Relaxed structures from a DFT study of In in place of Al at the 180° domain wall on (10-10) in wurtzite AlN

They can include metastable forms and reference structures, such as a clean host or a free molecule. Learned potentials proposed many of the starting structures, and made any amorphous part.

The defect with the wall at one place (Al215InN216), relaxed in r2SCAN+rVV10:
432
Lattice="14.9181 0 0 0 12.4148 0 -0.0006 1.5534 24.2525" pbc="T T T"
N 2.711 2.243 0.938
Al 4.631 2.243 0.944
N 7.684 2.243 0.938
Al 9.603 2.243 0.944
N 12.656 2.243 0.939
Al 14.576 2.243 0.944
N 2.712 5.347 0.937
Al 4.631 5.347 0.943
N 7.683 5.346 0.937
Al 9.603 5.347 0.943
N 12.656 5.347 0.938
Al 14.576 5.347 0.942
N 2.712 8.45 0.937
Al 4.631 8.45 0.943
N 7.684 8.45 0.937
Al 14.576 8.45 0.943
Al 9.603 8.45 0.943
N 12.656 8.45 0.939
N 2.711 11.554 0.938
Al 4.631 11.554 0.944
N 7.684 11.554 0.938
Al 9.604 11.554 0.943
N 12.657 11.554 0.939
Al 14.576 11.554 0.944
N 0.242 0.691 1.809
Al 2.129 0.691 1.799
N 5.214 0.691 1.81
Al 7.102 0.691 1.799
N 10.187 0.691 1.81
Al 12.074 0.691 1.8
N 0.242 3.796 1.808
Al 2.13 3.795 1.798
N 5.214 3.795 1.81
Al 7.102 3.795 1.799
N 10.186 3.795 1.81
Al 12.074 3.795 1.799
N 0.242 6.897 1.808
Al 2.13 6.898 1.798
N 5.215 6.898 1.81
Al 7.102 6.898 1.799
N 10.186 6.898 1.81
Al 12.074 6.898 1.799
N 0.242 10.002 1.809
Al 2.129 10.002 1.799
N 5.215 10.002 1.81
Al 7.102 10.002 1.799
N 10.187 10.002 1.81
Al 12.075 10.002 1.8
N 2.721 0.692 3.598
Al 4.617 0.691 3.605
N 7.694 0.692 3.597
Al 9.59 0.692 3.605
N 12.666 0.691 3.6
Al 14.563 0.692 3.604
N 2.722 3.796 3.597
Al 4.617 3.796 3.605
N 7.693 3.796 3.597
Al 9.589 3.796 3.605
N 12.665 3.796 3.598
Al 14.562 3.798 3.601
N 2.722 6.897 3.597
Al 4.617 6.898 3.605
N 7.693 6.897 3.597
Al 9.589 6.898 3.605
N 12.665 6.898 3.598
Al 14.562 6.896 3.601
N 2.721 10.001 3.598
Al 4.617 10.002 3.605
N 7.694 10.002 3.597
Al 9.59 10.002 3.605
N 12.666 10.002 3.6
Al 14.563 10.001 3.604
N 0.235 2.248 4.484
Al 2.132 2.245 4.484
N 5.208 2.244 4.492
Al 7.104 2.244 4.484
N 10.179 2.244 4.492
Al 12.075 2.244 4.485
N 0.234 5.347 4.493
Al 2.131 5.347 4.487
N 5.207 5.347 4.495
Al 7.104 5.347 4.487
N 10.179 5.347 4.495
Al 12.075 5.347 4.487
N 0.235 8.445 4.484
Al 2.132 8.448 4.484
N 5.208 8.45 4.492
Al 7.104 8.449 4.484
N 10.179 8.449 4.492
Al 12.075 8.449 4.485
N 0.234 11.554 4.489
Al 2.131 11.554 4.484
N 5.209 11.554 4.492
Al 7.103 11.554 4.483
N 10.181 11.554 4.492
Al 12.077 11.554 4.489
N 2.734 2.247 6.278
Al 4.62 2.245 6.291
N 7.699 2.247 6.28
Al 9.586 2.247 6.29
N 12.671 2.244 6.281
Al 14.56 2.25 6.279
N 2.727 5.347 6.283
Al 4.615 5.347 6.294
N 7.7 5.347 6.282
Al 9.588 5.347 6.294
N 12.673 5.347 6.282
Al 14.561 5.347 6.293
N 2.734 8.446 6.278
Al 4.62 8.448 6.291
N 7.699 8.446 6.28
Al 9.586 8.447 6.29
N 12.671 8.449 6.281
Al 14.56 8.443 6.279
N 2.738 11.554 6.278
Al 4.625 11.554 6.293
N 7.698 11.554 6.278
Al 9.584 11.554 6.288
N 12.671 11.554 6.289
Al 14.562 11.554 6.289
N 0.24 0.704 7.12
Al 2.155 0.693 7.138
Al 7.125 0.693 7.146
Al 12.079 0.695 7.149
N 0.24 9.989 7.12
Al 2.155 10.001 7.138
Al 7.125 10.001 7.146
Al 12.079 9.998 7.149
N 5.204 0.694 7.154
N 10.158 0.692 7.151
N 0.225 3.795 7.155
Al 2.146 3.794 7.15
N 5.197 3.796 7.157
Al 7.116 3.797 7.151
N 10.17 3.795 7.157
Al 12.09 3.796 7.151
N 0.225 6.899 7.155
Al 2.146 6.899 7.15
N 5.197 6.897 7.157
Al 7.116 6.897 7.151
N 10.17 6.898 7.157
Al 12.09 6.898 7.151
N 5.204 9.999 7.154
N 10.158 10.002 7.151
Al 0.318 0.71 8.987
N 2.243 0.689 9.024
Al 5.316 0.698 9.03
N 7.231 0.695 9.025
Al 10.248 0.699 9.031
N 12.158 0.707 9.026
Al 0.32 3.795 9.033
N 2.242 3.793 9.031
Al 5.294 3.796 9.035
N 7.212 3.798 9.029
Al 10.269 3.798 9.036
N 12.188 3.798 9.029
Al 0.32 6.899 9.033
N 2.242 6.901 9.031
Al 5.294 6.898 9.035
N 7.212 6.896 9.029
Al 10.269 6.896 9.036
N 12.188 6.896 9.029
Al 0.318 9.983 8.987
N 2.243 10.005 9.024
Al 5.316 9.996 9.03
N 7.231 9.999 9.025
Al 10.248 9.995 9.031
N 12.158 9.987 9.026
N 14.583 11.554 9.701
Al 2.826 2.239 9.894
N 4.717 2.241 9.906
Al 7.798 2.249 9.893
Al 12.759 2.244 9.897
N 14.654 2.24 9.906
N 9.678 2.251 9.904
Al 2.823 5.347 9.893
N 4.71 5.347 9.905
Al 7.795 5.347 9.895
N 9.683 5.347 9.906
Al 12.768 5.347 9.896
N 14.658 5.347 9.904
Al 7.798 8.444 9.893
N 9.679 8.443 9.904
Al 12.759 8.45 9.897
Al 2.826 8.455 9.894
N 4.717 8.453 9.906
N 14.654 8.454 9.906
Al 2.875 11.554 9.863
N 4.753 11.554 9.885
Al 7.797 11.554 9.897
N 9.687 11.554 9.907
Al 12.726 11.554 9.858
N 2.235 2.242 11.696
N 7.216 2.247 11.694
Al 0.336 2.286 11.707
Al 5.326 2.252 11.7
Al 10.269 2.251 11.699
N 12.156 2.259 11.69
Al 0.34 5.347 11.699
N 2.236 5.347 11.693
Al 5.31 5.347 11.7
N 7.204 5.347 11.694
Al 10.28 5.347 11.701
N 12.173 5.347 11.693
Al 0.336 8.408 11.707
Al 5.326 8.443 11.7
N 7.216 8.447 11.694
Al 10.269 8.444 11.699
N 12.156 8.435 11.69
N 2.235 8.452 11.696
In 0.332 11.554 11.693
N 2.442 11.555 11.69
Al 5.306 11.554 11.7
N 7.208 11.555 11.695
Al 10.289 11.555 11.701
N 12.201 11.555 11.696
Al 2.822 3.798 12.591
N 4.721 3.797 12.592
Al 7.792 3.799 12.593
N 9.687 3.8 12.597
Al 12.761 3.801 12.591
N 14.661 3.821 12.598
Al 2.822 6.897 12.591
N 4.721 6.897 12.592
Al 7.792 6.895 12.593
N 9.687 6.895 12.597
Al 12.761 6.894 12.591
N 14.661 6.873 12.598
Al 2.872 9.981 12.602
N 4.758 9.987 12.602
Al 7.793 10.004 12.59
N 9.695 10.003 12.593
Al 12.726 9.972 12.61
Al 2.872 13.128 12.602
N 4.758 13.122 12.602
Al 7.793 13.105 12.59
N 9.695 13.106 12.593
Al 12.726 13.137 12.61
N 14.596 0.855 12.689
N 14.595 9.839 12.689
Al 0.331 3.8 14.392
N 2.232 3.795 14.385
Al 5.307 3.796 14.387
N 7.204 3.797 14.386
Al 10.28 3.797 14.388
N 12.178 3.796 14.387
Al 0.331 6.894 14.392
N 2.232 6.899 14.385
Al 5.307 6.898 14.387
N 7.204 6.898 14.386
Al 10.28 6.898 14.388
N 12.178 6.898 14.387
Al 0.333 9.974 14.425
N 2.235 10 14.383
Al 5.323 9.999 14.394
N 7.216 10.002 14.389
Al 10.267 10.001 14.395
N 12.158 10 14.404
Al 0.333 13.136 14.425
N 2.235 13.109 14.383
Al 5.323 13.11 14.394
N 7.216 13.108 14.389
Al 10.267 13.108 14.395
N 12.158 13.109 14.404
Al 2.822 2.247 15.285
N 4.72 2.245 15.284
Al 7.794 2.248 15.284
N 9.688 2.249 15.286
Al 12.763 2.247 15.291
N 14.661 2.263 15.315
Al 2.819 5.347 15.283
N 4.717 5.347 15.282
Al 7.793 5.347 15.282
N 9.691 5.347 15.284
Al 12.766 5.347 15.285
N 14.663 5.347 15.291
Al 2.822 8.448 15.285
N 4.72 8.45 15.284
Al 7.794 8.447 15.284
N 9.688 8.446 15.286
Al 12.763 8.447 15.291
N 14.661 8.431 15.314
Al 2.824 11.555 15.278
N 4.724 11.555 15.28
Al 7.795 11.555 15.287
N 9.687 11.555 15.289
Al 12.759 11.555 15.284
N 14.663 11.555 15.281
N 2.234 2.245 17.078
Al 5.307 2.245 17.077
N 7.204 2.244 17.076
Al 10.278 2.245 17.078
N 12.175 2.246 17.082
Al 0.335 2.252 17.093
Al 0.333 5.347 17.082
N 2.232 5.348 17.076
Al 5.307 5.347 17.075
N 7.204 5.348 17.074
Al 10.279 5.347 17.076
N 12.177 5.348 17.077
Al 0.335 8.443 17.093
N 2.234 8.45 17.078
Al 5.307 8.45 17.077
Al 10.278 8.45 17.078
N 12.175 8.449 17.082
N 7.204 8.45 17.076
Al 0.333 11.555 17.078
N 2.232 11.555 17.071
Al 5.306 11.555 17.076
N 7.203 11.555 17.077
Al 10.28 11.555 17.078
N 12.178 11.555 17.079
Al 2.822 3.797 17.972
N 4.719 3.797 17.971
Al 7.793 3.796 17.97
N 9.69 3.797 17.973
Al 12.766 3.797 17.975
N 14.663 3.8 17.983
Al 2.822 6.898 17.972
N 4.719 6.898 17.971
Al 7.793 6.899 17.97
N 9.69 6.898 17.972
Al 12.766 6.898 17.975
N 14.663 6.895 17.983
Al 2.821 10.004 17.969
N 4.718 10.003 17.97
Al 7.793 10.003 17.97
N 9.691 10.003 17.971
Al 12.766 10.002 17.972
N 14.665 10.003 17.974
Al 2.821 13.106 17.97
N 4.718 13.107 17.97
Al 7.793 13.107 17.97
N 9.691 13.107 17.971
Al 12.766 13.108 17.972
N 14.665 13.107 17.975
Al 0.334 3.798 19.772
N 2.233 3.796 19.764
Al 5.306 3.796 19.764
N 7.205 3.796 19.762
Al 10.278 3.796 19.765
N 12.177 3.796 19.766
Al 0.334 6.898 19.772
N 2.233 6.899 19.764
Al 5.306 6.899 19.764
N 7.205 6.899 19.762
Al 10.278 6.899 19.765
N 12.177 6.899 19.766
Al 0.333 10.004 19.767
N 2.232 10.004 19.762
Al 5.306 10.003 19.763
N 7.205 10.003 19.762
Al 10.279 10.003 19.764
N 12.177 10.003 19.764
Al 0.333 13.106 19.767
N 2.232 13.107 19.762
Al 5.306 13.107 19.763
N 7.205 13.107 19.762
Al 10.279 13.107 19.764
N 12.177 13.107 19.764
Al 2.824 2.244 20.652
N 4.719 2.244 20.657
Al 7.796 2.244 20.652
N 9.691 2.244 20.658
Al 12.769 2.244 20.654
N 14.665 2.244 20.66
Al 2.825 5.348 20.654
N 4.719 5.348 20.658
Al 7.796 5.348 20.652
N 9.691 5.348 20.659
Al 12.769 5.348 20.655
N 14.664 5.348 20.665
Al 2.824 8.452 20.652
N 4.719 8.452 20.657
Al 7.796 8.451 20.651
N 9.691 8.451 20.658
Al 12.769 8.451 20.653
N 14.665 8.452 20.66
Al 2.824 11.555 20.652
N 4.719 11.555 20.657
Al 7.796 11.555 20.651
N 9.691 11.555 20.657
Al 12.769 11.555 20.653
N 14.664 11.555 20.66
N 2.226 2.244 22.446
N 7.198 2.244 22.445
N 12.171 2.244 22.447
N 2.226 5.348 22.447
N 7.198 5.348 22.445
N 12.17 5.348 22.448
N 2.226 8.452 22.445
N 7.198 8.452 22.445
N 12.17 8.452 22.446
N 2.226 11.555 22.445
N 7.198 11.555 22.445
N 12.17 11.555 22.446
Al 0.338 2.244 22.458
Al 5.31 2.244 22.455
Al 10.283 2.244 22.456
Al 0.338 5.348 22.46
Al 5.311 5.348 22.456
Al 10.282 5.348 22.456
Al 0.338 8.452 22.457
Al 5.31 8.452 22.455
Al 10.283 8.452 22.456
Al 0.338 11.555 22.457
Al 5.31 11.555 22.455
Al 10.283 11.555 22.456
Al 2.81 3.796 23.313
N 4.729 3.796 23.318
Al 7.782 3.796 23.312
N 9.701 3.796 23.319
Al 12.754 3.796 23.314
N 14.674 3.795 23.32
Al 2.81 6.9 23.312
N 4.729 6.9 23.318
Al 7.781 6.9 23.312
N 9.701 6.9 23.318
Al 12.754 6.9 23.313
N 14.674 6.9 23.318
Al 2.809 10.004 23.312
N 4.729 10.004 23.318
Al 7.782 10.003 23.312
N 9.701 10.004 23.318
Al 12.754 10.004 23.313
N 14.674 10.004 23.319
Al 2.809 13.107 23.313
N 4.729 13.107 23.318
Al 7.782 13.107 23.312
N 9.701 13.107 23.318
Al 12.754 13.107 23.314
N 14.674 13.107 23.319

The defect with the wall at one place (Al215InN216), relaxed in r2SCAN+rVV10:
432
Lattice="14.9181 0 0 0 12.4148 0 -0.0006 1.5534 24.2525" pbc="T T T"
N 2.712 2.243 0.936
Al 4.632 2.243 0.943
N 7.684 2.243 0.939
Al 9.604 2.243 0.944
N 12.657 2.243 0.939
Al 14.577 2.243 0.943
N 2.713 5.347 0.935
Al 4.632 5.347 0.942
N 7.684 5.346 0.938
Al 9.604 5.347 0.944
N 12.656 5.347 0.938
Al 14.576 5.347 0.94
N 2.712 8.45 0.936
Al 4.632 8.45 0.942
N 12.657 8.45 0.939
Al 14.577 8.45 0.942
N 7.684 8.45 0.938
Al 9.604 8.45 0.944
N 2.712 11.554 0.936
Al 4.632 11.554 0.943
N 7.685 11.554 0.939
Al 9.604 11.554 0.944
N 12.657 11.554 0.939
Al 14.577 11.554 0.942
N 0.243 0.691 1.807
Al 2.131 0.691 1.798
N 5.216 0.691 1.81
Al 7.103 0.691 1.801
N 10.188 0.691 1.812
Al 12.076 0.691 1.801
N 0.243 3.796 1.806
Al 2.131 3.796 1.797
N 5.216 3.795 1.809
Al 7.103 3.795 1.801
N 10.187 3.795 1.812
Al 12.075 3.795 1.8
N 0.243 6.897 1.806
Al 2.131 6.898 1.797
N 5.216 6.898 1.809
Al 7.103 6.898 1.801
N 10.187 6.898 1.812
Al 12.075 6.898 1.8
N 0.243 10.001 1.807
Al 2.131 10.002 1.798
N 5.216 10.002 1.81
Al 7.103 10.002 1.801
N 10.188 10.002 1.812
Al 12.076 10.002 1.801
N 2.723 0.692 3.595
Al 4.619 0.692 3.603
N 7.696 0.691 3.599
Al 9.591 0.691 3.605
N 12.668 0.692 3.599
Al 14.564 0.693 3.599
N 2.724 3.797 3.594
Al 4.619 3.796 3.603
N 7.695 3.795 3.599
Al 9.59 3.795 3.605
N 12.667 3.796 3.598
Al 14.562 3.798 3.597
N 2.724 6.896 3.594
Al 4.619 6.898 3.603
N 7.695 6.898 3.599
Al 9.59 6.898 3.605
N 12.667 6.897 3.598
Al 14.562 6.895 3.597
N 2.723 10.001 3.595
Al 4.619 10.002 3.603
N 7.696 10.002 3.599
Al 9.591 10.002 3.605
N 12.668 10.002 3.599
Al 14.564 10.001 3.599
N 0.237 2.249 4.48
Al 2.136 2.246 4.485
N 5.211 2.244 4.491
Al 7.109 2.243 4.492
N 10.181 2.243 4.495
Al 12.079 2.244 4.49
N 0.236 5.347 4.492
Al 2.136 5.347 4.489
N 5.21 5.347 4.494
Al 7.108 5.347 4.492
N 10.181 5.347 4.495
Al 12.08 5.347 4.492
N 0.237 8.444 4.48
Al 2.136 8.447 4.485
N 5.211 8.449 4.491
Al 12.079 8.449 4.49
Al 7.109 8.45 4.492
N 10.181 8.45 4.495
N 0.238 11.554 4.483
Al 2.136 11.554 4.486
N 5.21 11.554 4.492
Al 7.109 11.554 4.492
N 10.184 11.554 4.495
Al 12.082 11.554 4.492
N 2.727 2.25 6.275
Al 4.625 2.245 6.285
N 7.698 2.244 6.286
Al 9.596 2.244 6.29
N 12.666 2.246 6.284
Al 14.566 2.255 6.268
N 2.723 5.347 6.284
Al 4.622 5.347 6.288
N 7.696 5.347 6.286
Al 9.594 5.347 6.289
N 12.669 5.347 6.286
Al 14.568 5.347 6.286
N 2.727 8.444 6.275
Al 4.625 8.449 6.285
N 7.698 8.45 6.286
N 12.667 8.448 6.284
Al 14.566 8.438 6.268
Al 9.596 8.45 6.29
N 2.725 11.554 6.28
Al 4.625 11.554 6.286
N 7.7 11.554 6.285
Al 9.597 11.554 6.288
N 12.671 11.554 6.287
Al 14.572 11.554 6.275
N 0.241 0.709 7.14
N 0.241 9.985 7.14
Al 2.136 0.698 7.16
N 5.217 0.693 7.175
Al 7.109 0.691 7.175
N 10.183 0.69 7.184
Al 12.078 0.692 7.175
N 0.236 3.796 7.18
Al 2.134 3.795 7.173
N 5.21 3.795 7.182
Al 7.104 3.795 7.176
N 10.182 3.796 7.183
Al 12.077 3.796 7.177
N 0.236 6.898 7.18
Al 2.134 6.898 7.173
N 5.21 6.898 7.182
Al 7.104 6.898 7.176
N 10.182 6.898 7.183
Al 12.077 6.898 7.177
Al 2.136 9.995 7.16
N 5.216 10.001 7.175
Al 7.109 10.003 7.175
N 10.183 10.003 7.184
Al 12.078 10.001 7.175
N 2.75 0.71 8.946
Al 14.569 0.715 8.927
N 2.75 9.984 8.946
Al 14.569 9.979 8.927
Al 4.631 0.699 8.973
N 7.704 0.689 8.971
Al 9.591 0.689 8.983
N 12.679 0.695 8.972
N 2.731 3.795 8.969
Al 4.62 3.795 8.981
N 7.702 3.797 8.97
Al 9.588 3.797 8.979
N 12.673 3.795 8.973
Al 14.563 3.797 8.979
N 2.731 6.898 8.969
Al 4.619 6.899 8.981
N 7.702 6.897 8.97
Al 9.588 6.897 8.979
N 12.674 6.898 8.973
Al 14.563 6.897 8.979
Al 4.631 9.995 8.973
N 7.704 10.005 8.971
Al 9.591 10.005 8.983
N 12.679 9.999 8.973
N 0.295 11.554 9.64
N 0.228 2.242 9.845
Al 2.151 2.24 9.835
N 5.208 2.246 9.847
Al 7.127 2.244 9.84
N 10.162 2.243 9.843
Al 12.084 2.246 9.844
N 0.229 5.347 9.844
Al 2.15 5.347 9.837
N 5.197 5.347 9.846
Al 7.117 5.347 9.84
N 10.167 5.347 9.847
Al 12.087 5.347 9.844
N 5.208 8.447 9.847
Al 7.127 8.45 9.84
Al 12.084 8.448 9.844
N 0.228 8.452 9.845
Al 2.151 8.453 9.835
N 10.162 8.451 9.843
Al 2.2 11.554 9.793
N 5.2 11.554 9.837
Al 7.115 11.554 9.843
Al 12.098 11.554 9.841
N 10.183 11.554 9.854
N 2.243 2.246 11.716
Al 5.311 2.249 11.726
N 7.229 2.245 11.719
Al 0.325 2.293 11.73
Al 10.247 2.251 11.723
N 12.158 2.262 11.721
Al 0.329 5.347 11.724
N 2.249 5.347 11.716
Al 5.295 5.347 11.724
N 7.213 5.347 11.719
Al 10.262 5.347 11.727
N 12.178 5.347 11.721
Al 0.325 8.401 11.73
N 2.243 8.448 11.716
Al 5.311 8.445 11.726
N 7.229 8.449 11.719
Al 10.247 8.443 11.723
N 12.158 8.432 11.721
In 0.218 11.554 11.725
N 2.409 11.554 11.662
Al 5.274 11.554 11.72
N 7.209 11.554 11.72
Al 10.276 11.554 11.732
N 12.222 11.554 11.736
Al 2.828 3.796 12.585
N 4.715 3.796 12.595
Al 7.793 3.799 12.589
N 9.677 3.8 12.601
Al 12.763 3.803 12.589
N 14.652 3.824 12.601
Al 2.828 6.898 12.585
N 4.715 6.898 12.595
Al 7.793 6.895 12.589
N 9.677 6.894 12.601
Al 12.763 6.891 12.589
N 14.652 6.87 12.601
Al 2.854 9.994 12.577
N 4.736 9.988 12.602
Al 7.794 10.006 12.585
N 9.688 10.004 12.599
Al 12.719 9.958 12.622
Al 2.854 13.115 12.577
N 4.736 13.12 12.602
Al 7.794 13.102 12.585
N 9.688 13.104 12.599
Al 12.719 13.151 12.622
N 14.58 0.874 12.705
N 14.58 9.819 12.705
Al 0.331 3.8 14.397
N 2.23 3.795 14.383
Al 5.307 3.796 14.392
N 7.201 3.797 14.386
Al 10.279 3.797 14.393
N 12.175 3.796 14.389
Al 0.331 6.894 14.397
N 2.23 6.899 14.383
Al 5.307 6.898 14.392
N 7.201 6.898 14.386
Al 10.279 6.898 14.393
N 12.175 6.898 14.389
Al 0.334 9.971 14.434
N 2.231 10.003 14.375
Al 5.317 10 14.394
N 7.21 10.002 14.388
Al 10.262 10.001 14.405
N 12.15 9.998 14.415
Al 0.335 13.138 14.434
N 2.231 13.106 14.375
Al 5.317 13.109 14.394
N 7.21 13.108 14.388
Al 10.263 13.108 14.405
N 12.15 13.111 14.414
Al 2.819 2.244 15.279
N 4.718 2.244 15.284
Al 7.788 2.247 15.283
N 9.683 2.25 15.288
Al 12.759 2.249 15.295
N 14.658 2.265 15.318
Al 2.815 5.347 15.28
N 4.714 5.347 15.282
Al 7.79 5.347 15.282
N 9.689 5.347 15.285
Al 12.763 5.347 15.286
N 14.661 5.347 15.293
Al 7.788 8.447 15.283
N 9.683 8.445 15.288
Al 12.759 8.445 15.296
N 14.658 8.429 15.318
Al 2.819 8.45 15.278
N 4.717 8.45 15.283
Al 2.819 11.555 15.273
N 4.719 11.555 15.279
Al 7.786 11.555 15.286
N 9.68 11.555 15.292
Al 12.753 11.555 15.288
N 14.658 11.555 15.281
N 2.232 2.244 17.075
Al 5.304 2.244 17.077
N 7.201 2.244 17.076
Al 10.275 2.246 17.081
N 12.172 2.247 17.086
Al 0.334 2.253 17.096
Al 0.332 5.347 17.083
N 2.23 5.347 17.075
Al 5.304 5.347 17.075
N 7.202 5.347 17.075
Al 10.277 5.347 17.078
N 12.175 5.347 17.079
Al 0.334 8.442 17.095
Al 10.275 8.449 17.081
N 12.172 8.448 17.086
N 2.232 8.451 17.075
Al 5.304 8.45 17.077
N 7.201 8.45 17.076
Al 0.33 11.555 17.079
N 2.229 11.555 17.068
Al 5.303 11.555 17.075
N 7.199 11.555 17.077
Al 10.276 11.555 17.081
N 12.175 11.555 17.083
Al 2.82 3.796 17.97
N 4.717 3.796 17.971
Al 7.791 3.796 17.97
N 9.688 3.797 17.974
Al 12.764 3.798 17.977
N 14.662 3.801 17.985
Al 2.82 6.898 17.97
N 4.717 6.898 17.971
Al 7.791 6.899 17.97
N 9.687 6.898 17.974
Al 12.764 6.897 17.977
N 14.662 6.894 17.984
Al 2.819 10.004 17.967
N 4.716 10.003 17.969
Al 7.79 10.003 17.97
N 9.688 10.002 17.973
Al 12.763 10.002 17.974
N 14.662 10.003 17.975
Al 2.819 13.106 17.967
N 4.716 13.106 17.97
Al 7.79 13.107 17.97
N 9.688 13.107 17.973
Al 12.763 13.108 17.974
N 14.662 13.107 17.975
Al 0.333 3.798 19.772
N 2.232 3.796 19.763
Al 5.305 3.796 19.764
N 7.203 3.796 19.763
Al 10.276 3.796 19.766
N 12.175 3.797 19.768
Al 0.333 6.897 19.772
N 2.232 6.899 19.763
Al 5.305 6.899 19.764
N 7.203 6.899 19.763
Al 10.276 6.899 19.766
N 12.175 6.898 19.768
Al 0.332 10.004 19.767
N 2.231 10.004 19.76
Al 5.304 10.004 19.763
N 7.203 10.003 19.762
Al 10.277 10.003 19.766
N 12.176 10.003 19.766
Al 0.332 13.106 19.767
N 2.231 13.107 19.761
Al 5.304 13.107 19.763
N 7.203 13.107 19.762
Al 10.277 13.107 19.766
N 12.176 13.107 19.766
Al 2.823 2.244 20.651
N 4.718 2.244 20.657
Al 7.795 2.244 20.652
N 9.69 2.244 20.659
Al 12.768 2.244 20.655
N 14.663 2.244 20.66
Al 2.824 5.348 20.652
N 4.718 5.348 20.657
Al 7.795 5.348 20.652
N 9.689 5.348 20.66
Al 12.768 5.348 20.657
N 14.663 5.348 20.665
Al 2.823 8.452 20.651
N 4.718 8.452 20.656
Al 7.795 8.451 20.652
N 9.69 8.451 20.659
Al 12.768 8.451 20.654
N 14.663 8.452 20.66
Al 2.823 11.555 20.651
N 4.718 11.555 20.657
Al 7.795 11.555 20.652
N 9.69 11.555 20.658
Al 12.768 11.555 20.654
N 14.663 11.555 20.66
N 2.225 2.244 22.445
N 7.198 2.244 22.446
N 12.17 2.244 22.448
N 2.226 5.348 22.445
N 7.198 5.348 22.446
N 12.169 5.348 22.449
N 2.225 8.452 22.444
N 7.198 8.452 22.445
N 12.169 8.452 22.447
N 2.225 11.555 22.444
N 7.198 11.555 22.445
N 12.17 11.555 22.447
Al 0.338 2.244 22.457
Al 5.31 2.244 22.455
Al 10.282 2.244 22.457
Al 0.338 5.348 22.459
Al 5.311 5.348 22.455
Al 10.282 5.348 22.457
Al 0.338 8.452 22.456
Al 5.31 8.452 22.454
Al 10.282 8.452 22.456
Al 0.337 11.555 22.456
Al 5.31 11.555 22.454
Al 10.282 11.555 22.456
Al 2.81 3.796 23.312
N 4.729 3.796 23.317
Al 7.781 3.796 23.313
N 9.701 3.796 23.32
Al 12.754 3.796 23.314
N 14.674 3.796 23.319
Al 2.81 6.9 23.311
N 4.73 6.9 23.317
Al 7.781 6.9 23.313
N 9.701 6.9 23.319
Al 12.753 6.9 23.313
N 14.673 6.9 23.317
Al 2.81 10.003 23.311
N 4.729 10.003 23.317
Al 7.781 10.003 23.313
N 9.701 10.004 23.319
Al 12.754 10.004 23.313
N 14.674 10.004 23.318
Al 2.81 13.107 23.312
N 4.729 13.107 23.317
Al 7.781 13.107 23.313
N 9.701 13.107 23.319
Al 12.754 13.107 23.314
N 14.674 13.107 23.318
